Relaxed structures: KNaSe6At2

In KNaSe6At2, every Na atom was replaced by Li, Rb or Cs. Each began in the structure of KNaSe6At2, and the atoms and the lattice relaxed within its symmetry.

KNaSe6At2 (R3), relaxed in HSE06:
{"group": "R3", "cell": {"a": 7.125, "c": 29.313}, "sites": [["At", "3a", 0, 0, 0.2044], ["At", "3a", 0, 0, 0.7153], ["K", "3a", 0, 0, 0.4711], ["Na", "3a", 0, 0, 0.972], ["Se", "9b", 0.15, 0.4576, 0.0345], ["Se", "9b", 0.1515, 0.6943, 0.5483]]}

KLiSe6At2 (R3), relaxed in PBEsol:
{"group": "R3", "cell": {"a": 6.897, "c": 25.994}, "sites": [["At", "3a", 0, 0, 0.2046], ["At", "3a", 0, 0, 0.7187], ["K", "3a", 0, 0, 0.4715], ["Li", "3a", 0, 0, 0.9724], ["Se", "9b", 0.1351, 0.4477, 0.026], ["Se", "9b", 0.143, 0.697, 0.5554]]}

KLiSe6At2 (R3), relaxed in HSE06:
{"group": "R3", "cell": {"a": 7.107, "c": 27.949}, "sites": [["At", "3a", 0, 0, 0.2875], ["At", "3a", 0, 0, 0.7895], ["K", "3a", 0, 0, 0.5301], ["Li", "3a", 0, 0, 0.0344], ["Se", "9b", 0.0264, 0.8165, 0.112], ["Se", "9b", 0.0276, 0.2104, 0.6371]]}

RbKSe6At2 (R3), relaxed in PBEsol:
{"group": "R3", "cell": {"a": 7.073, "c": 30.668}, "sites": [["At", "3a", 0, 0, 0.2684], ["At", "3a", 0, 0, 0.8122], ["K", "3a", 0, 0, 0.5272], ["Rb", "3a", 0, 0, 0.0264], ["Se", "9b", 0.0077, 0.2066, 0.6225], ["Se", "9b", 0.016, 0.8072, 0.129]]}

CsKSe6At2 (R3), relaxed in PBEsol:
{"group": "R3", "cell": {"a": 7.114, "c": 31.548}, "sites": [["At", "3a", 0, 0, 0.2677], ["At", "3a", 0, 0, 0.8129], ["Cs", "3a", 0, 0, 0.0265], ["K", "3a", 0, 0, 0.5275], ["Se", "9b", 0.0049, 0.2038, 0.6201], ["Se", "9b", 0.0142, 0.8077, 0.1312]]}
